Relaxed crystal structures

N3S3Cl3 (P21/m), relaxed in r2SCAN+D4:
{"group": "P2_1/m", "cell": {"a": 5.504, "b": 11.181, "c": 6.088, "beta": 98.03}, "sites": [["S", "2e", 0.6157, 0.25, 0.1745], ["Cl", "2e", -0.0003, 0.25, 0.1657], ["N", "2e", 0.3761, 0.25, 0.6692], ["S", "4f", 0.4476, 0.1228, 0.7794], ["N", "4f", 0.5227, 0.1306, 0.0423], ["Cl", "4f", 0.7911, 0.0788, 0.6563]]}

NCl3 (Cmc21), relaxed in r2SCAN+D4:
{"group": "Cmc2_1", "cell": {"a": 9.753, "b": 5.41, "c": 7.325}, "sites": [["N", "4a", 0, 0.2251, 0], ["Cl", "4a", 0, 0.0498, 0.2059], ["Cl", "8b", 0.1463, 0.4169, -0.0006]]}

SCl2 (P21), relaxed in r2SCAN+D4:
{"group": "P2_1", "cell": {"a": 3.898, "b": 8.934, "c": 4.98, "beta": 96.9}, "sites": [["S", "2a", 0.3586, 0, 0.0596], ["Cl", "2a", 0.1401, 0.2061, 0.0112], ["Cl", "2a", 0.5435, -0.0043, 0.4571]]}

SCl4 (P21/m), relaxed in r2SCAN+D4:
{"group": "P2_1/m", "cell": {"a": 5.039, "b": 6.909, "c": 8.088, "beta": 106.99}, "sites": [["S", "2e", 0.1898, 0.25, 0.1913], ["Cl", "2e", 0.1507, 0.25, 0.4341], ["Cl", "2e", 0.1515, 0.25, 0.7984], ["Cl", "4f", 0.4561, 0.0244, 0.2015]]}

SCl3 (P-1), relaxed in r2SCAN+D4:
{"group": "P-1", "cell": {"a": 3.959, "b": 5.998, "c": 9.79, "alpha": 99.81, "beta": 79.7, "gamma": 77.35}, "sites": [["S", "2i", 0.6116, 0.5879, 0.2042], ["Cl", "2i", 0.9336, 0.8668, 0.0542], ["Cl", "2i", 0.8616, 0.3803, 0.316], ["Cl", "2i", 0.3284, 0.867, 0.36]]}

S2Cl3 (P-1), relaxed in r2SCAN+D4:
{"group": "P-1", "cell": {"a": 4.096, "b": 7.477, "c": 10.417, "alpha": 93.3, "beta": 79.84, "gamma": 115.79}, "sites": [["S", "2i", 1.0664, 0.6571, 0.256], ["S", "2i", 0.7065, 0.4141, 0.194], ["Cl", "2i", 1.0044, 0.8971, 0.0609], ["Cl", "2i", 0.8218, 0.7508, 0.4216], ["Cl", "2i", 0.6853, 0.1779, 0.2958]]}

S3Cl (C2/m), relaxed in r2SCAN+D3:
{"group": "C2/m", "cell": {"a": 9.605, "b": 8.784, "c": 4.993, "beta": 90.05}, "sites": [["S", "4i", 0.1975, 0, 0.4854], ["S", "8j", 0.0839, 0.1834, 0.6281], ["Cl", "4i", 0.4153, 0, 0.8647]]}

S3Cl (C2/m), relaxed in r2SCAN+D4:
{"group": "C2/m", "cell": {"a": 9.598, "b": 8.785, "c": 5.052, "beta": 89.98}, "sites": [["S", "4i", 0.1979, 0, 0.4889], ["S", "8j", 0.0833, 0.1834, 0.6279], ["Cl", "4i", 0.4155, 0, 0.866]]}

S3Cl (P-1), relaxed in r2SCAN+D4:
{"group": "P-1", "cell": {"a": 4.829, "b": 6.392, "c": 6.813, "alpha": 92.39, "beta": 94.64, "gamma": 95.38}, "sites": [["S", "2i", 0.0397, 0.0908, 0.2732], ["S", "2i", 0.0469, 0.2221, 0.8242], ["S", "2i", 0.1896, 0.7592, 0.9363], ["Cl", "2i", 0.3558, 0.5817, 0.4168]]}

S3Cl (C2), relaxed in r2SCAN+D4:
{"group": "C2", "cell": {"a": 8.684, "b": 4.265, "c": 12.49, "beta": 79.54}, "sites": [["S", "4c", 0.0613, 0.12, 0.0628], ["S", "4c", 0.9299, 0.8292, 0.1816], ["S", "4c", 0.7778, 0.0899, 0.282], ["Cl", "4c", 0.8911, 0.253, 0.4025]]}

S3Cl (C2), relaxed in r2SCAN+D4:
{"group": "C2", "cell": {"a": 26.711, "b": 4.251, "c": 7.827, "beta": 82.22}, "sites": [["S", "4c", 0.0183, 0.1705, 0.2809], ["S", "4c", 0.0738, 0.9284, 0.1283], ["S", "4c", 0.0893, 0.1562, 0.896], ["S", "4c", 0.0494, 0.9424, 0.7215], ["S", "4c", 0.1433, 0.3699, 0.3875], ["S", "4c", 0.1643, 0.617, 0.5723], ["Cl", "4c", 0.1877, 0.4774, 0.152], ["Cl", "4c", 0.2205, 0.3858, 0.6837]]}
